Relaxed structures from a DFT study of the aqueous oxidation of the Ge-H bond of GeH(GeH3)2-H (a cluster model of germanium) by H2O2 with HF; 3 further explicit waters, its parts already together, one-step oxidation

They can include metastable forms and fragments. Learned potentials proposed many of the starting structures.

The reactants' complex (1 F, 3 Ge, 17 H and 5 O atoms, singlet), relaxed in B3LYP-D4 in a continuum of water:
26
pbc="F F F"
Ge 2.381 -0.791 -1.758
Ge 0.319 0.498 -1.912
Ge 0.598 2.661 -0.827
H -0.036 0.717 -3.401
O 0.121 -3.021 0.172
O 0.781 -2.996 1.454
F -2.36 -2.342 0.947
O 0.86 -0.289 1.883
O -2.876 1.623 0.106
O -1.867 -0.195 1.826
H 2.845 -0.904 -0.292
H 2.215 -2.214 -2.329
H 3.496 -0.08 -2.556
H -0.853 -0.272 -1.268
H 1.765 3.435 -1.477
H 0.923 2.48 0.67
H -0.673 3.532 -0.939
H -2.157 -1.367 1.338
H 0.899 -2.025 1.618
H -0.823 -2.847 0.41
H 1.272 0.014 2.708
H 1.31 0.206 1.178
H -2.614 1.3 -0.772
H -2.452 2.494 0.172
H -0.879 -0.126 1.842
H -2.197 0.51 1.207

The products' complex (1 F, 3 Ge, 17 H and 5 O atoms, singlet), relaxed in B3LYP-D4 in a continuum of water:
26
pbc="F F F"
Ge 3.05 -1.232 0.677
Ge 1.388 0.101 1.875
Ge 0.994 2.411 1.183
H -0.243 -1.859 0.012
O -3.092 -1.796 -1.13
O -0.353 -2.19 -0.899
F -0.21 -0.771 1.536
O 0.511 0.111 -2.128
O -1.534 1.846 -1.586
O -2.575 0.365 0.483
H 4.424 -0.986 1.328
H 3.1 -0.812 -0.801
H 2.681 -2.722 0.786
H 1.458 -0.072 3.409
H 1.276 2.568 -0.319
H -0.462 2.8 1.492
H 1.954 3.314 1.982
H 0.228 -0.744 -1.716
H -1.329 -2.162 -1.039
H -1.778 0.032 0.936
H -3.641 -2.444 -0.664
H 1.293 0.378 -1.619
H -1.137 2.668 -1.262
H -0.762 1.261 -1.802
H -2.221 0.959 -0.224
H -3.017 -1.025 -0.512
